Relaxed crystal structures

Li5Sn2 (R-3m), relaxed in r2SCAN+rVV10:
{"group": "R-3m", "cell": {"a": 4.695, "c": 19.629}, "sites": [["Li", "3a", 0, 0, 0], ["Li", "6c", 0, 0, 0.1457], ["Li", "6c", 0, 0, 0.2865], ["Sn", "6c", 0, 0, 0.4268]]}

Li3B4 (R-3m), relaxed in r2SCAN+rVV10:
{"group": "R-3m", "cell": {"a": 3.044, "c": 24.058}, "sites": [["Li", "3a", 0, 0, 0], ["Li", "6c", 0, 0, 0.1253], ["B", "6c", 0, 0, 0.261], ["B", "6c", 0, 0, 0.4055]]}

Li2AlB4 (R-3m), relaxed in r2SCAN+rVV10:
{"group": "R-3m", "cell": {"a": 3.001, "c": 27.681}, "sites": [["Al", "3a", 0, 0, 0], ["Li", "6c", 0, 0, 0.1123], ["B", "6c", 0, 0, 0.2766], ["B", "6c", 0, 0, 0.3901]]}

Pb5Bi2 (R-3m), relaxed in r2SCAN+rVV10:
{"group": "R-3m", "cell": {"a": 3.474, "c": 61.243}, "sites": [["Pb", "3a", 0, 0, 0], ["Bi", "6c", 0, 0, 0.0957], ["Pb", "6c", 0, 0, 0.1906], ["Pb", "6c", 0, 0, 0.2859]]}

Pb6Bi (R-3m), relaxed in r2SCAN+rVV10:
{"group": "R-3m", "cell": {"a": 3.513, "c": 60.028}, "sites": [["Bi", "3a", 0, 0, 0], ["Pb", "6c", 0, 0, 0.1428], ["Pb", "6c", 0, 0, 0.2855], ["Pb", "6c", 0, 0, 0.4289]]}

Pb6Sn (R-3m), relaxed in r2SCAN+rVV10:
{"group": "R-3m", "cell": {"a": 3.495, "c": 59.582}, "sites": [["Sn", "3a", 0, 0, 0], ["Pb", "6c", 0, 0, 0.1423], ["Pb", "6c", 0, 0, 0.2877], ["Pb", "6c", 0, 0, 0.4282]]}

Li5B2 (R-3m), relaxed in r2SCAN+rVV10:
{"group": "R-3m", "cell": {"a": 3.029, "c": 40.444}, "sites": [["Li", "3a", 0, 0, 0], ["Li", "6c", 0, 0, 0.2715], ["Li", "6c", 0, 0, 0.4641], ["B", "6c", 0, 0, 0.1667]]}

Ga6Al (R-3m), relaxed in r2SCAN+rVV10:
{"group": "R-3m", "cell": {"a": 2.899, "c": 49.769}, "sites": [["Al", "3a", 0, 0, 0], ["Ga", "6c", 0, 0, 0.1425], ["Ga", "6c", 0, 0, 0.2873], ["Ga", "6c", 0, 0, 0.4274]]}

In5Sn2 (R-3m), relaxed in r2SCAN+rVV10:
{"group": "R-3m", "cell": {"a": 3.322, "c": 57.349}, "sites": [["In", "3a", 0, 0, 0], ["In", "6c", 0, 0, 0.1431], ["In", "6c", 0, 0, 0.2859], ["Sn", "6c", 0, 0, 0.4285]]}

In2Pb4Sn (R-3m), relaxed in LDA:
{"group": "R-3m", "cell": {"a": 3.394, "c": 58.014}, "sites": [["Sn", "3a", 0, 0, 0], ["Pb", "6c", 0, 0, 0.1418], ["Pb", "6c", 0, 0, 0.2859], ["In", "6c", 0, 0, 0.4283]]}

In2Pb4Bi (R-3m), relaxed in LDA:
{"group": "R-3m", "cell": {"a": 3.428, "c": 57.991}, "sites": [["Bi", "3a", 0, 0, 0], ["Pb", "6c", 0, 0, 0.1427], ["In", "6c", 0, 0, 0.2866], ["Pb", "6c", 0, 0, 0.4267]]}

In2Pb4Sn (R-3m), relaxed in r2SCAN+rVV10:
{"group": "R-3m", "cell": {"a": 3.439, "c": 58.891}, "sites": [["Sn", "3a", 0, 0, 0], ["Pb", "6c", 0, 0, 0.1415], ["Pb", "6c", 0, 0, 0.2854], ["In", "6c", 0, 0, 0.4286]]}

In3Pb4 (R-3m), relaxed in LDA:
{"group": "R-3m", "cell": {"a": 3.406, "c": 57.288}, "sites": [["In", "3a", 0, 0, 0], ["Pb", "6c", 0, 0, 0.1413], ["Pb", "6c", 0, 0, 0.2863], ["In", "6c", 0, 0, 0.4278]]}

In2Pb4Sn (P-1), relaxed in r2SCAN+rVV10:
{"group": "P-1", "cell": {"a": 5.947, "b": 6.04, "c": 5.883, "alpha": 102.36, "beta": 98.37, "gamma": 97.67}, "sites": [["Sn", "1a", 0, 0, 0], ["In", "2i", 0.5752, 0.2727, 0.1384], ["Pb", "2i", 0.1523, 0.5668, 0.2794], ["Pb", "2i", 0.2836, 0.1491, 0.5753]]}

In2Pb4Sn (I4/mmm), relaxed in r2SCAN+rVV10:
{"group": "I4/mmm", "cell": {"a": 3.469, "c": 33.257}, "sites": [["Sn", "2a", 0, 0, 0], ["In", "4e", 0, 0, 0.4342], ["Pb", "4e", 0, 0, 0.1372], ["Pb", "4e", 0, 0, 0.2877]]}
